Relaxed structures from a DFT study of interstitial Si at the C core of the basal 30° Shockley partial in SiC (P63mc)

They can include metastable forms and reference structures, such as a clean host or a free molecule. Learned potentials proposed many of the starting structures, and made any amorphous part.

The defect in the dipole's cell (C448Si449, charge +2), relaxed in r2SCAN:
897
Lattice="19.1785 -20.1684 -0.681 18.2296 20.1684 0.7312 0 0 12.3107" pbc="T T T"
Si 20.821 -2.199 0.134
C 15.386 -0.332 0.082
C 17.27 -17.957 0.19
Si 20.832 -17.333 0.193
C 20.889 -15.445 0.248
C 20.898 -5.353 0.243
Si 19.108 -4.729 0.23
C 19.053 -2.834 0.159
C 24.433 -2.799 0.185
Si 15.492 -2.221 0.192
Si 26.21 -2.136 0.197
Si 11.92 0.289 0.172
C 15.552 -15.434 0.285
Si 19.111 -14.809 0.259
C 19.142 -12.914 0.29
C 24.5 -12.923 0.314
Si 15.585 -12.289 0.324
Si 20.924 -12.288 0.291
C 15.592 -10.402 0.323
C 20.933 -10.398 0.302
Si 17.37 -9.772 0.302
Si 22.713 -9.759 0.324
C 17.361 -7.878 0.284
C 22.706 -7.86 0.318
Si 15.584 -7.262 0.3
Si 20.92 -7.243 0.284
C 15.559 -5.373 0.272
Si 13.783 -4.757 0.315
Si 24.474 -4.695 0.279
C 13.727 -2.859 0.272
C 13.806 -12.903 0.364
C 10.258 -10.389 0.427
C 26.288 -10.402 0.384
Si 12.038 -9.777 0.376
C 12.034 -7.889 0.358
Si 10.257 -7.29 0.418
Si 26.285 -7.208 0.392
C 10.253 -5.398 0.431
C 26.281 -5.299 0.359
Si 28.07 -9.764 0.452
C 28.067 -7.855 0.477
Si 8.472 -4.813 0.514
Si 29.894 -4.697 0.543
Si 10.256 -2.409 0.54
C 10.266 -0.493 0.549
C 31.672 -5.35 0.596
C 8.476 -2.917 0.57
C 29.939 -2.801 0.603
C 3.224 -2.844 0.661
Si 4.996 -2.227 0.653
Si 31.751 -2.191 0.689
C 5.122 -0.33 0.722
C 31.879 -0.297 0.836
Si 3.335 0.312 0.76
Si 35.417 0.321 0.835
Si 8.647 0.345 0.921
Si 30.141 0.344 0.91
C 3.434 2.198 0.869
C 8.833 2.168 1.032
C 30.202 2.243 1.025
Si 7.029 2.819 0.954
Si 33.737 2.845 0.961
C 7.084 4.697 0.998
Si 5.295 5.349 0.966
Si 7.109 7.867 1.041
Si 28.48 2.971 1.142
Si 10.702 5.304 1.129
Si 32.017 5.374 1.069
C 10.689 7.212 1.124
C 28.491 4.828 1.163
Si 26.71 5.419 1.241
C 26.709 7.299 1.232
Si 12.475 7.858 1.207
Si 28.488 7.902 1.173
C 12.464 9.754 1.216
Si 24.925 10.394 1.227
C 24.928 12.281 1.222
Si 12.471 12.925 1.248
C 24.999 2.253 1.315
C 12.499 4.686 1.261
C 23.183 4.753 1.322
Si 16.082 5.352 1.329
Si 21.406 5.372 1.343
C 16.053 7.246 1.284
C 21.384 7.265 1.31
Si 17.83 7.877 1.305
Si 23.154 7.894 1.285
C 17.818 9.765 1.292
C 23.149 9.776 1.265
Si 14.249 10.392 1.262
Si 19.596 10.397 1.292
C 14.252 12.291 1.282
C 19.602 12.292 1.298
Si 17.824 12.914 1.307
Si 23.155 12.901 1.269
C 17.851 14.805 1.338
C 23.173 14.792 1.298
Si 16.077 15.438 1.337
Si 21.404 15.427 1.335
Si 25.075 0.353 1.437
C 14.347 2.188 1.428
C 19.708 2.215 1.428
Si 12.535 2.799 1.371
Si 17.923 2.838 1.428
Si 23.225 2.865 1.372
C 17.867 4.726 1.359
C 16.131 17.334 1.398
Si 17.917 17.963 1.414
C 23.344 -0.297 1.526
Si 19.812 0.321 1.533
C 18.002 19.858 1.491
C 18.06 -0.322 1.573
Si 14.509 0.298 1.626
C 19.932 -17.96 1.717
Si 18.163 -17.328 1.737
C 16.393 -2.847 1.73
C 21.731 -2.822 1.695
Si 18.156 -2.21 1.685
Si 23.504 -2.181 1.689
C 12.756 -0.36 1.742
C 18.216 -15.44 1.792
Si 16.445 -14.805 1.823
Si 21.785 -14.809 1.798
C 21.817 -12.914 1.829
Si 18.251 -12.29 1.834
C 18.261 -10.402 1.839
Si 20.039 -9.767 1.838
C 14.701 -7.888 1.849
C 20.032 -7.872 1.824
Si 18.25 -7.254 1.817
C 18.227 -5.365 1.78
C 23.582 -5.334 1.82
Si 16.446 -4.742 1.793
Si 21.785 -4.717 1.775
C 27.207 -2.72 1.816
Si 12.873 -2.248 1.835
C 16.471 -12.912 1.854
Si 12.925 -12.278 1.914
Si 23.603 -12.288 1.851
C 12.929 -10.398 1.906
C 23.61 -10.394 1.869
Si 14.707 -9.778 1.868
Si 25.393 -9.756 1.914
C 25.388 -7.847 1.92
Si 12.926 -7.284 1.887
Si 23.598 -7.228 1.861
C 12.913 -5.4 1.873
Si 27.191 -4.653 1.904
Si 9.365 -9.78 1.974
C 9.362 -7.898 1.961
Si 7.586 -7.291 2.025
Si 28.965 -7.221 2.034
Si 11.143 -4.814 1.978
C 11.13 -2.917 2.035
C 7.591 -5.409 2.053
C 28.975 -5.317 2.051
Si 5.827 -4.762 2.11
Si 29.051 -2.158 2.144
Si 32.579 -4.721 2.159
C 5.859 -2.863 2.17
C 32.631 -2.825 2.227
Si 7.627 -2.27 2.151
Si 2.341 -2.211 2.212
Si 34.427 -2.201 2.264
C 7.716 -0.369 2.288
C 2.429 -0.315 2.278
Si 0.664 0.319 2.307
Si 5.963 0.304 2.31
Si 27.636 0.55 2.348
C 34.519 -0.306 2.362
Si 32.759 0.33 2.4
Si 4.328 2.832 2.434
C 29.274 -0.293 2.455
C 6.11 2.185 2.45
C 32.844 2.22 2.495
C 4.389 4.718 2.488
Si 31.091 2.861 2.566
C 9.794 4.659 2.636
C 31.125 4.751 2.614
Si 7.999 5.322 2.565
C 8.007 7.226 2.586
C 27.62 2.369 2.705
Si 9.797 2.762 2.659
Si 29.37 5.417 2.694
C 29.377 7.296 2.703
Si 9.793 7.856 2.654
C 9.787 9.757 2.68
Si 11.57 10.396 2.746
Si 25.852 2.917 2.825
C 25.828 4.791 2.798
Si 13.403 5.336 2.803
Si 24.055 5.395 2.845
C 13.376 7.233 2.761
C 24.043 7.282 2.821
Si 15.157 7.869 2.811
Si 20.494 7.883 2.846
Si 25.818 7.9 2.777
C 15.144 9.76 2.807
C 20.485 9.77 2.829
C 25.815 9.777 2.759
Si 16.925 10.395 2.829
Si 22.26 10.398 2.809
C 11.569 12.301 2.772
C 16.931 12.291 2.841
C 22.266 12.29 2.81
Si 15.151 12.916 2.83
Si 20.491 12.911 2.838
C 11.609 2.133 2.901
C 22.358 2.23 2.93
C 15.194 4.715 2.87
C 20.528 4.736 2.894
Si 18.749 5.362 2.89
C 18.721 7.255 2.85
C 15.177 14.808 2.861
C 20.515 14.801 2.867
Si 18.744 15.434 2.885
C 18.794 17.33 2.942
C 26.055 -0.246 2.99
Si 22.45 0.335 3.046
C 17.044 2.207 2.978
Si 15.251 2.829 2.955
Si 20.581 2.848 2.953
C 15.438 -0.337 3.149
C 20.703 -0.311 3.092
Si 17.176 0.312 3.098
C 19.053 -2.834 3.238
Si 20.82 -2.199 3.213
C 17.268 -17.956 3.267
Si 20.824 -17.328 3.271
C 20.884 -15.44 3.326
Si 19.108 -14.806 3.337
C 15.574 -5.382 3.349
C 20.898 -5.354 3.321
Si 19.11 -4.73 3.308
C 13.771 -2.879 3.347
C 24.449 -2.786 3.262
Si 15.518 -2.226 3.268
Si 26.237 -2.117 3.281
Si 11.813 0.251 3.299
C 15.553 -15.434 3.362
C 13.807 -12.904 3.441
C 19.14 -12.912 3.368
C 24.499 -12.921 3.392
Si 15.586 -12.291 3.401
Si 20.923 -12.287 3.369
C 15.595 -10.406 3.401
C 20.932 -10.397 3.38
Si 17.372 -9.775 3.38
Si 22.713 -9.76 3.402
C 12.035 -7.9 3.435
C 17.367 -7.882 3.362
C 22.706 -7.861 3.396
Si 15.591 -7.269 3.378
Si 20.92 -7.244 3.362
C 26.283 -5.298 3.435
Si 13.802 -4.772 3.391
Si 24.48 -4.688 3.356
C 10.256 -10.391 3.505
C 26.288 -10.401 3.462
Si 12.039 -9.783 3.453
Si 28.07 -9.763 3.529
Si 10.253 -7.309 3.493
Si 26.285 -7.208 3.469
C 10.246 -5.438 3.504
C 28.067 -7.854 3.554
Si 8.477 -4.808 3.589
Si 29.893 -4.698 3.626
C 8.476 -2.926 3.648
Si 10.236 -2.336 3.62
C 31.672 -5.35 3.675
C 3.208 -2.848 3.737
C 29.935 -2.803 3.693
Si 4.974 -2.225 3.724
Si 31.746 -2.186 3.774
C 5.042 -0.327 3.8
Si 3.297 0.316 3.837
C 31.86 -0.293 3.932
Si 8.586 0.269 3.876
Si 35.417 0.322 3.91
C 3.417 2.204 3.948
Si 30.101 0.352 4.005
Si 7.027 2.814 4.029
Si 33.737 2.846 4.037
Si 5.294 5.351 4.044
C 10.218 -0.515 4.143
C 8.809 2.141 4.098
C 30.205 2.241 4.109
C 7.08 4.699 4.077
Si 32.017 5.373 4.146
Si 7.109 7.868 4.119
Si 28.474 2.927 4.229
C 28.486 4.803 4.245
Si 10.707 5.311 4.204
C 10.692 7.217 4.203
C 12.506 4.69 4.331
Si 26.712 5.413 4.319
C 26.709 7.294 4.31
Si 12.476 7.86 4.284
Si 28.487 7.902 4.25
C 12.465 9.756 4.294
C 23.148 9.775 4.343
Si 14.25 10.393 4.34
Si 24.924 10.392 4.305
C 24.926 12.277 4.301
Si 12.471 12.925 4.326
Si 23.153 12.9 4.346
C 24.999 2.262 4.39
Si 12.55 2.801 4.429
Si 23.226 2.865 4.447
C 17.867 4.726 4.438
C 23.182 4.754 4.4
Si 16.083 5.352 4.407
Si 21.406 5.372 4.42
C 16.053 7.247 4.362
C 21.383 7.264 4.387
Si 17.83 7.877 4.383
Si 23.153 7.893 4.362
C 17.818 9.765 4.37
Si 19.595 10.397 4.37
C 14.253 12.292 4.359
C 19.602 12.291 4.376
Si 17.824 12.914 4.385
C 17.85 14.804 4.415
C 23.168 14.788 4.374
Si 16.077 15.438 4.415
Si 21.4 15.426 4.411
Si 25.114 0.37 4.498
C 14.363 2.19 4.496
C 19.709 2.216 4.508
Si 17.925 2.838 4.507
C 16.13 17.333 4.475
Si 17.914 17.963 4.491
C 23.364 -0.288 4.588
Si 19.811 0.321 4.617
C 18 19.859 4.565
C 12.858 -0.372 4.748
C 18.06 -0.321 4.66
Si 14.555 0.297 4.664
C 19.925 -17.958 4.796
Si 18.159 -17.327 4.816
C 16.401 -2.847 4.815
C 21.735 -2.819 4.771
Si 18.16 -2.21 4.767
Si 23.508 -2.173 4.763
C 18.213 -15.438 4.871
Si 16.443 -14.805 4.902
Si 21.783 -14.806 4.875
C 16.47 -12.912 4.933
C 21.816 -12.912 4.906
Si 18.25 -12.289 4.912
Si 23.603 -12.288 4.929
C 18.26 -10.402 4.918
C 23.61 -10.394 4.947
Si 14.71 -9.783 4.945
Si 20.039 -9.767 4.917
C 14.709 -7.898 4.926
C 20.032 -7.872 4.903
Si 18.252 -7.255 4.895
Si 23.598 -7.228 4.937
C 12.934 -5.427 4.946
C 18.23 -5.366 4.86
C 23.583 -5.334 4.894
Si 16.45 -4.743 4.873
Si 21.786 -4.715 4.853
C 27.198 -2.73 4.897
Si 12.89 -2.269 4.883
Si 12.925 -12.279 4.991
C 12.93 -10.4 4.985
Si 25.393 -9.755 4.991
C 9.36 -7.903 5.042
C 25.388 -7.845 4.998
Si 12.936 -7.298 4.962
Si 11.162 -4.856 5.021
Si 27.188 -4.656 4.982
C 11.177 -3.022 5.026
Si 9.363 -9.783 5.054
Si 7.585 -7.29 5.101
Si 28.965 -7.222 5.112
C 7.586 -5.411 5.125
C 28.973 -5.321 5.13
Si 5.821 -4.765 5.181
Si 32.581 -4.722 5.236
C 5.835 -2.872 5.239
Si 7.591 -2.261 5.194
Si 29.022 -2.147 5.223
C 32.636 -2.827 5.303
Si 2.333 -2.211 5.289
Si 34.43 -2.201 5.342
C 7.591 -0.365 5.284
C 2.407 -0.314 5.362
C 34.528 -0.306 5.439
Si 0.652 0.32 5.389
Si 5.901 0.306 5.361
C 29.162 -0.262 5.516
Si 32.772 0.331 5.47
C 6.092 2.187 5.524
Si 4.319 2.838 5.508
C 32.849 2.221 5.573
Si 31.096 2.863 5.64
C 4.385 4.723 5.565
Si 8.003 5.32 5.636
Si 9.809 2.75 5.693
C 9.799 4.656 5.706
C 31.127 4.752 5.691
C 8.009 7.225 5.663
Si 9.793 7.859 5.731
C 27.591 2.373 5.779
Si 29.372 5.419 5.764
C 13.376 7.233 5.839
C 29.378 7.297 5.778
C 9.787 9.759 5.757
C 25.814 9.775 5.836
Si 11.57 10.397 5.824
C 10.245 -0.519 5.899
Si 25.838 2.928 5.9
C 15.194 4.715 5.948
C 25.822 4.798 5.878
Si 13.403 5.335 5.879
Si 24.051 5.398 5.923
C 18.721 7.255 5.929
C 24.041 7.283 5.899
Si 15.157 7.869 5.889
Si 20.494 7.883 5.924
Si 25.817 7.898 5.854
C 15.144 9.76 5.885
C 20.485 9.77 5.907
Si 16.926 10.395 5.907
Si 22.26 10.397 5.887
C 11.569 12.302 5.85
C 16.931 12.291 5.919
C 22.265 12.288 5.888
Si 15.152 12.916 5.908
Si 20.491 12.91 5.916
C 15.178 14.807 5.939
C 20.512 14.799 5.945
C 25.948 -0.284 6.047
C 11.643 2.155 5.956
C 22.362 2.23 6.009
Si 15.249 2.828 6.029
Si 20.582 2.847 6.032
C 20.529 4.736 5.972
Si 18.749 5.361 5.969
Si 18.741 15.434 5.964
C 18.787 17.329 6.021
Si 22.462 0.336 6.117
Si 27.59 0.554 6.142
C 17.042 2.206 6.057
C 15.418 -0.333 6.235
C 20.711 -0.311 6.171
Si 11.881 0.268 6.186
Si 17.165 0.312 6.184
C 17.268 -17.957 6.347
Si 20.821 -17.326 6.348
C 19.056 -2.834 6.319
C 24.432 -2.799 6.341
Si 15.512 -2.222 6.346
Si 20.823 -2.199 6.292
C 15.552 -15.434 6.441
C 20.883 -15.439 6.403
Si 19.108 -14.806 6.415
C 19.14 -12.912 6.446
Si 20.923 -12.286 6.447
C 17.366 -7.881 6.441
Si 20.92 -7.243 6.44
C 15.571 -5.38 6.428
C 20.899 -5.353 6.399
Si 19.111 -4.729 6.387
Si 24.474 -4.695 6.434
C 13.762 -2.872 6.424
Si 26.209 -2.136 6.353
C 13.806 -12.904 6.521
C 24.501 -12.924 6.469
Si 15.585 -12.29 6.481
C 15.594 -10.405 6.481
C 20.932 -10.397 6.459
C 26.288 -10.401 6.54
Si 12.038 -9.782 6.532
Si 17.371 -9.774 6.458
Si 22.713 -9.759 6.479
C 12.035 -7.898 6.513
C 22.707 -7.86 6.474
Si 15.589 -7.267 6.455
Si 26.285 -7.208 6.548
C 26.281 -5.298 6.514
Si 13.797 -4.768 6.463
Si 10.253 -2.331 6.473
C 10.257 -10.392 6.584
Si 28.07 -9.763 6.607
C 28.067 -7.854 6.633
Si 10.253 -7.305 6.57
C 10.247 -5.432 6.57
Si 8.479 -4.8 6.646
Si 29.894 -4.697 6.699
C 8.486 -2.912 6.684
Si 8.649 0.249 6.694
C 31.672 -5.35 6.752
C 3.204 -2.849 6.815
C 29.94 -2.801 6.759
Si 4.968 -2.227 6.791
Si 31.752 -2.191 6.845
C 5.017 -0.331 6.873
Si 3.284 0.317 6.916
C 31.88 -0.296 6.991
Si 35.415 0.322 6.994
C 3.413 2.205 7.025
Si 30.142 0.344 7.065
C 8.846 2.107 7.146
Si 7.039 2.796 7.086
Si 33.736 2.846 7.117
C 7.089 4.687 7.15
Si 5.298 5.346 7.117
C 30.203 2.243 7.181
Si 32.016 5.373 7.226
Si 7.11 7.869 7.195
Si 28.48 2.971 7.298
C 28.491 4.828 7.319
Si 10.708 5.316 7.272
C 10.692 7.22 7.278
Si 28.488 7.9 7.329
C 12.503 4.693 7.411
Si 26.71 5.418 7.397
C 16.052 7.246 7.44
C 26.708 7.297 7.388
Si 12.477 7.861 7.362
Si 23.153 7.893 7.44
C 12.466 9.756 7.372
C 17.817 9.765 7.448
C 23.148 9.775 7.421
Si 14.25 10.393 7.417
Si 19.595 10.397 7.448
Si 24.924 10.391 7.383
C 14.253 12.292 7.437
C 24.925 12.276 7.378
Si 12.472 12.925 7.404
Si 23.153 12.9 7.423
C 24.999 2.253 7.471
Si 12.546 2.805 7.496
Si 23.225 2.864 7.528
C 17.866 4.726 7.516
C 23.183 4.753 7.478
Si 16.081 5.352 7.485
Si 21.406 5.372 7.499
C 21.384 7.264 7.465
Si 17.829 7.876 7.461
C 19.602 12.291 7.455
Si 17.824 12.914 7.463
C 17.85 14.804 7.494
C 23.166 14.786 7.451
Si 16.077 15.438 7.494
Si 21.398 15.424 7.488
Si 25.076 0.353 7.593
C 14.351 2.191 7.574
C 19.707 2.215 7.586
Si 17.922 2.838 7.585
C 16.129 17.334 7.555
Si 17.914 17.963 7.572
C 18.056 -0.321 7.737
C 23.345 -0.297 7.684
Si 14.488 0.301 7.735
Si 19.81 0.321 7.695
C 17.999 19.859 7.653
Si 18.155 -2.21 7.846
Si 23.504 -2.181 7.846
C 12.719 -0.354 7.801
C 19.93 -17.96 7.876
Si 18.162 -17.328 7.895
C 18.215 -15.439 7.949
C 18.226 -5.364 7.938
Si 21.785 -4.717 7.932
C 16.392 -2.845 7.894
C 21.732 -2.822 7.853
Si 12.86 -2.241 7.94
Si 16.444 -14.805 7.98
Si 21.785 -14.809 7.951
C 16.471 -12.912 8.011
C 21.818 -12.914 7.983
Si 18.251 -12.289 7.991
Si 23.603 -12.288 8.005
C 18.26 -10.401 7.997
C 23.61 -10.395 8.024
Si 14.706 -9.776 8.023
Si 20.039 -9.767 7.995
C 14.7 -7.885 8.003
C 20.031 -7.871 7.981
Si 12.923 -7.28 8.037
Si 18.25 -7.253 7.973
Si 23.598 -7.228 8.017
C 12.909 -5.393 8.02
C 23.583 -5.334 7.976
Si 16.445 -4.74 7.951
C 11.113 -2.897 8.041
C 27.207 -2.72 7.971
Si 12.924 -12.277 8.071
C 12.929 -10.397 8.064
Si 9.365 -9.779 8.132
Si 25.393 -9.756 8.069
C 9.362 -7.897 8.121
C 25.388 -7.847 8.076
Si 11.137 -4.802 8.073
Si 27.191 -4.653 8.059
Si 7.586 -7.289 8.175
Si 28.965 -7.221 8.189
C 7.59 -5.406 8.193
C 28.975 -5.317 8.207
Si 7.617 -2.273 8.23
C 7.672 -0.373 8.216
Si 5.824 -4.764 8.252
Si 32.579 -4.721 8.315
C 5.852 -2.866 8.304
Si 29.051 -2.158 8.299
C 32.631 -2.825 8.383
Si 2.339 -2.211 8.369
Si 34.427 -2.201 8.421
Si 5.932 0.299 8.379
C 2.424 -0.315 8.453
C 34.519 -0.306 8.521
Si 0.661 0.319 8.474
Si 27.636 0.55 8.503
C 29.275 -0.293 8.61
Si 32.759 0.33 8.557
C 6.109 2.179 8.59
Si 4.325 2.832 8.579
C 4.39 4.718 8.64
C 32.845 2.22 8.651
Si 9.812 2.776 8.747
Si 31.091 2.861 8.722
Si 8 5.324 8.708
C 8.008 7.226 8.739
C 9.798 4.667 8.774
C 31.125 4.751 8.771
Si 9.793 7.857 8.808
C 9.787 9.757 8.836
C 27.621 2.37 8.861
Si 29.37 5.417 8.85
C 13.375 7.232 8.918
C 29.377 7.296 8.86
Si 25.818 7.9 8.933
C 25.815 9.778 8.914
Si 11.57 10.397 8.901
C 11.569 12.301 8.928
C 11.625 2.16 9.038
Si 25.853 2.917 8.981
C 15.191 4.713 9.026
C 25.828 4.792 8.954
Si 13.4 5.335 8.957
Si 18.748 5.361 9.047
Si 24.055 5.396 9.001
C 18.721 7.255 9.006
C 24.043 7.282 8.977
Si 15.156 7.869 8.967
Si 20.494 7.883 9.002
C 15.144 9.759 8.963
C 20.485 9.77 8.985
Si 16.925 10.394 8.985
Si 22.26 10.398 8.965
C 16.931 12.291 8.998
C 22.266 12.289 8.966
Si 15.151 12.916 8.986
Si 20.491 12.911 8.994
C 15.177 14.808 9.017
C 20.514 14.8 9.025
Si 18.743 15.434 9.042
C 26.056 -0.246 9.146
C 17.035 2.205 9.134
C 22.357 2.23 9.087
Si 15.243 2.826 9.107
Si 20.579 2.848 9.109
C 20.528 4.736 9.05
C 18.792 17.329 9.101
Si 22.449 0.335 9.203
C 15.384 -0.332 9.299
C 20.701 -0.311 9.25
Si 11.85 0.29 9.318
Si 17.146 0.311 9.253
C 17.269 -17.957 9.424
Si 20.831 -17.332 9.426
C 19.051 -2.834 9.397
C 24.45 -2.787 9.418
Si 15.491 -2.221 9.42
Si 20.819 -2.199 9.371
Si 26.238 -2.117 9.436
C 15.553 -15.434 9.518
C 20.889 -15.444 9.481
Si 19.111 -14.809 9.492
C 19.142 -12.914 9.524
C 24.499 -12.921 9.547
Si 20.924 -12.288 9.524
C 20.933 -10.398 9.536
Si 17.37 -9.772 9.536
C 17.361 -7.877 9.518
Si 15.583 -7.261 9.532
Si 20.919 -7.243 9.518
C 15.558 -5.372 9.504
C 20.897 -5.353 9.478
Si 13.782 -4.754 9.54
Si 19.108 -4.729 9.465
Si 24.48 -4.688 9.511
C 13.726 -2.857 9.494
C 13.807 -12.903 9.598
Si 15.585 -12.288 9.558
C 15.592 -10.401 9.558
C 26.288 -10.402 9.618
Si 12.038 -9.776 9.609
Si 22.713 -9.76 9.557
C 12.033 -7.887 9.59
C 22.706 -7.861 9.551
Si 10.256 -7.289 9.643
Si 26.285 -7.208 9.624
C 10.25 -5.398 9.644
C 26.283 -5.299 9.59
Si 10.232 -2.383 9.572
C 10.178 -0.465 9.606
Si 8.529 0.422 9.6
C 10.257 -10.387 9.662
Si 28.071 -9.763 9.684
C 28.067 -7.854 9.71
Si 8.47 -4.814 9.721
C 31.671 -5.35 9.83
Si 29.892 -4.698 9.781
C 8.468 -2.921 9.756
C 29.935 -2.803 9.849
C 3.222 -2.844 9.891
Si 4.993 -2.228 9.863
Si 31.746 -2.187 9.929
C 5.114 -0.331 9.954
Si 3.331 0.312 9.997
C 31.859 -0.293 10.088
Si 35.418 0.321 10.07
C 3.433 2.198 10.103
Si 30.101 0.353 10.161
C 8.812 2.168 10.192
Si 7.021 2.831 10.16
Si 33.737 2.846 10.194
C 7.08 4.704 10.226
Si 5.293 5.353 10.195
C 30.205 2.241 10.265
Si 32.018 5.374 10.303
Si 7.109 7.868 10.273
Si 28.474 2.927 10.385
C 28.486 4.804 10.401
Si 10.704 5.308 10.354
C 10.69 7.213 10.358
Si 12.475 7.858 10.44
Si 28.488 7.904 10.407
C 12.464 9.754 10.45
C 24.999 2.262 10.545
C 12.5 4.689 10.491
Si 26.713 5.414 10.475
C 16.052 7.245 10.518
C 21.384 7.265 10.543
C 26.71 7.296 10.465
Si 17.829 7.876 10.538
Si 23.154 7.894 10.517
C 17.817 9.765 10.526
C 23.149 9.777 10.498
Si 14.249 10.392 10.495
Si 19.595 10.397 10.526
Si 24.926 10.395 10.46
C 14.252 12.291 10.515
C 19.602 12.292 10.533
C 24.929 12.282 10.455
Si 12.471 12.925 10.481
Si 17.824 12.914 10.541
Si 23.155 12.9 10.5
C 23.173 14.791 10.528
Si 12.543 2.803 10.586
Si 23.226 2.866 10.603
C 17.864 4.725 10.593
C 23.183 4.754 10.555
Si 16.08 5.35 10.563
Si 21.406 5.373 10.576
C 17.851 14.804 10.572
Si 16.078 15.438 10.571
Si 21.403 15.427 10.566
C 16.132 17.333 10.632
Si 17.917 17.963 10.649
C 23.364 -0.288 10.743
Si 25.115 0.37 10.653
C 14.348 2.19 10.655
C 19.703 2.215 10.663
Si 17.919 2.836 10.662
C 18.002 19.858 10.73
C 18.041 -0.321 10.811
Si 14.5 0.299 10.828
Si 19.801 0.32 10.77
C 21.735 -2.82 10.926
Si 18.147 -2.21 10.921
Si 23.509 -2.173 10.918
C 12.747 -0.348 10.91
C 19.935 -17.962 10.952
Si 18.164 -17.33 10.971
C 18.216 -15.441 11.026
Si 21.788 -14.814 11.03
C 18.221 -5.363 11.015
C 23.584 -5.334 11.049
Si 16.439 -4.738 11.028
Si 21.786 -4.716 11.008
C 16.38 -2.842 10.968
Si 12.855 -2.237 11.039
Si 16.445 -14.806 11.057
C 16.472 -12.912 11.088
C 21.82 -12.917 11.061
Si 12.925 -12.276 11.147
Si 18.251 -12.29 11.068
Si 23.604 -12.288 11.084
C 12.928 -10.394 11.14
C 18.26 -10.401 11.073
C 23.61 -10.394 11.102
Si 14.705 -9.773 11.101
Si 20.038 -9.767 11.072
Si 25.393 -9.755 11.147
C 14.697 -7.881 11.081
C 20.029 -7.871 11.058
Si 12.92 -7.275 11.118
Si 18.247 -7.252 11.05
Si 23.598 -7.228 11.093
C 12.902 -5.383 11.102
Si 27.189 -4.656 11.137
C 27.198 -2.731 11.053
Si 9.367 -9.774 11.209
C 9.367 -7.885 11.197
C 25.389 -7.846 11.153
Si 11.126 -4.798 11.178
C 11.085 -2.887 11.183
Si 7.588 -7.288 11.256
Si 28.965 -7.223 11.267
C 7.595 -5.4 11.279
C 28.973 -5.321 11.285
Si 5.824 -4.774 11.336
Si 7.615 -2.35 11.341
Si 9.649 -0.616 11.26
Si 32.581 -4.723 11.391
C 5.851 -2.866 11.393
Si 2.349 -2.211 11.446
Si 29.022 -2.147 11.378
C 7.834 -0.363 11.391
C 32.636 -2.828 11.458
Si 34.43 -2.201 11.497
C 2.442 -0.315 11.522
Si 0.67 0.318 11.547
Si 5.994 0.3 11.504
C 34.526 -0.306 11.595
Si 32.771 0.331 11.626
C 29.161 -0.262 11.671
C 6.14 2.172 11.675
C 32.848 2.221 11.728
Si 4.335 2.824 11.661
C 4.397 4.711 11.719
Si 31.095 2.863 11.796
C 31.127 4.752 11.847
Si 7.997 5.321 11.792
C 8.008 7.224 11.818
C 27.591 2.373 11.934
Si 9.802 2.75 11.862
C 9.791 4.647 11.857
Si 29.372 5.42 11.919
C 29.378 7.298 11.933
Si 9.793 7.856 11.887
C 9.787 9.756 11.913
C 25.822 4.799 12.033
Si 13.399 5.332 12.038
C 13.374 7.23 11.996
Si 15.156 7.868 12.045
Si 25.819 7.902 12.009
C 15.143 9.759 12.04
C 25.817 9.781 11.991
Si 11.57 10.396 11.979
Si 22.261 10.399 12.042
C 11.569 12.301 12.005
C 22.267 12.291 12.043
C 11.626 2.145 12.128
Si 25.838 2.928 12.055
C 15.19 4.712 12.105
C 20.529 4.736 12.126
Si 18.749 5.361 12.123
Si 24.052 5.4 12.078
C 18.722 7.255 12.083
C 24.043 7.285 12.054
Si 20.495 7.883 12.079
C 20.486 9.77 12.063
Si 16.925 10.394 12.062
C 16.931 12.29 12.075
Si 15.151 12.915 12.063
Si 20.492 12.912 12.071
C 15.178 14.807 12.094
C 20.517 14.803 12.101
Si 18.745 15.435 12.119
C 25.948 -0.284 12.202
C 17.034 2.205 12.214
C 22.361 2.23 12.163
Si 15.241 2.825 12.19
Si 20.582 2.847 12.185
C 18.799 17.331 12.177
C 20.709 -0.312 12.321
Si 17.148 0.311 12.337
Si 22.46 0.335 12.269
Si 27.59 0.554 12.297
